Relaxed structures: Zn0.375Cd0.625Se/Hg0.1875Zn0.5625Cd0.125Mg0.125Se on InP(001)

Each layer is strained to the substrate's lattice, and an alloy is one quasirandom cell.

Bulk Hg0.1875Zn0.5625Cd0.125Mg0.125Se, strained in its (001) plane (2 Cd, 3 Hg, 2 Mg, 16 Se and 9 Zn atoms), relaxed in r2SCAN+rVV10:
32
Lattice="8.3226 0 0 0 8.3226 0 0 0 11.5263" pbc="T T T"
Zn 4.159 0.036 0.683
Zn 8.309 0.056 0.694
Hg 0.027 4.109 0.703
Zn 4.184 4.093 0.709
Se 2.075 0.064 2.03
Se 6.234 0.146 2.012
Se 2.231 4.094 2.202
Se 6.133 4.05 2.176
Zn 2.109 2.025 3.533
Mg 2.088 6.295 3.525
Zn 6.219 2.044 3.55
Hg 6.194 6.317 3.556
Se 8.319 2.013 4.85
Se 4.175 1.919 4.931
Se 0.062 6.296 5.059
Se 4.072 6.368 5.137
Zn 4.19 0.043 6.536
Mg 8.314 0.056 6.517
Hg 4.183 4.073 6.475
Cd 8.28 4.088 6.474
Se 2.156 0.136 7.897
Se 6.174 0.013 7.99
Se 2.053 4.055 8.064
Se 6.248 4.166 8.156
Zn 2.118 2.048 9.419
Zn 6.203 2.048 9.418
Cd 2.127 6.302 9.417
Zn 6.201 6.293 9.428
Se 0.003 1.952 10.686
Se 4.157 2.072 10.809
Se 8.218 6.372 10.829
Se 4.268 6.23 10.955

A superlattice of the two layers (17 Cd, 5 Hg, 3 Mg, 48 Se and 23 Zn atoms), relaxed in r2SCAN:
96
Lattice="8.3226 0 0 0 8.3226 0 0 0 35.324" pbc="T T T"
Zn 0.022 0.097 0.755
Cd 4.15 4.043 0.8
Cd 0.01 4.077 0.768
Cd 4.16 0.082 0.856
Se 6.39 0.145 2.254
Se 1.946 0.152 2.285
Se 2.07 4.028 2.414
Se 6.25 4.032 2.384
Cd 6.292 6.288 3.742
Zn 2.035 2.049 3.844
Zn 6.287 2.048 3.817
Cd 2.032 6.289 3.757
Se 4.167 1.955 5.128
Se 8.315 2.079 5.262
Se 4.167 6.351 5.282
Se 8.318 6.241 5.411
Zn 4.164 0.03 6.666
Zn 8.318 0.031 6.672
Cd 4.161 4.111 6.676
Zn 8.317 4.129 6.677
Se 2.077 0.015 8.006
Se 6.243 0.015 8.011
Se 1.955 4.161 8.137
Se 6.362 4.161 8.142
Cd 2.017 2.04 9.685
Cd 6.302 2.04 9.687
Cd 2.019 6.298 9.693
Cd 6.3 6.297 9.695
Se 4.16 2.092 11.191
Se 4.16 6.23 11.235
Se 8.321 1.958 11.375
Se 8.32 6.377 11.418
Cd 4.166 0.022 12.797
Cd 4.165 4.135 12.834
Cd 8.317 4.146 12.846
Zn 8.318 0.033 12.891
Se 2.008 0.094 14.315
Se 6.315 0.096 14.331
Se 2.087 4.075 14.446
Se 6.233 4.071 14.462
Zn 2.097 2.048 15.81
Zn 6.222 2.047 15.837
Cd 2.102 6.287 15.874
Cd 6.219 6.286 15.888
Se 0.012 1.96 17.144
Se 4.147 2.064 17.225
Se 0.005 6.352 17.441
Se 4.154 6.239 17.52
Zn 0.026 0.091 18.728
Zn 4.137 0.081 18.716
Zn 4.147 4.066 18.716
Hg 0.039 4.051 18.772
Se 6.242 0.162 20.018
Se 2.083 0.08 20.103
Se 6.109 4.035 20.183
Se 2.237 4.064 20.266
Zn 2.107 2.015 21.611
Zn 6.216 2.042 21.584
Mg 2.102 6.278 21.565
Hg 6.197 6.32 21.554
Se 8.303 2.013 22.907
Se 4.184 1.92 22.982
Se 0.06 6.291 23.078
Se 4.089 6.361 23.162
Mg 8.29 0.041 24.549
Hg 4.194 4.073 24.523
Cd 8.285 4.098 24.523
Zn 4.185 0.034 24.567
Se 2.145 0.132 25.921
Se 6.163 0.011 26.029
Se 2.061 4.053 26.111
Se 6.251 4.167 26.21
Zn 2.122 2.037 27.462
Zn 6.198 2.041 27.466
Cd 2.138 6.309 27.457
Zn 6.196 6.299 27.476
Se 0.003 1.933 28.726
Se 4.155 2.067 28.872
Se 8.22 6.385 28.853
Se 4.269 6.235 29.012
Hg 0.018 4.115 30.226
Zn 4.161 0.033 30.285
Zn 8.307 0.044 30.275
Zn 4.182 4.099 30.299
Se 2.068 0.043 31.624
Se 6.244 0.129 31.618
Se 6.16 4.05 31.745
Se 2.192 4.116 31.757
Zn 2.077 2.04 33.074
Zn 6.255 2.045 33.137
Mg 2.065 6.284 33.143
Hg 6.245 6.298 33.17
Se 4.154 2.038 34.42
Se 0.017 1.98 34.477
Se 4.073 6.244 34.695
Se 0.072 6.356 34.747
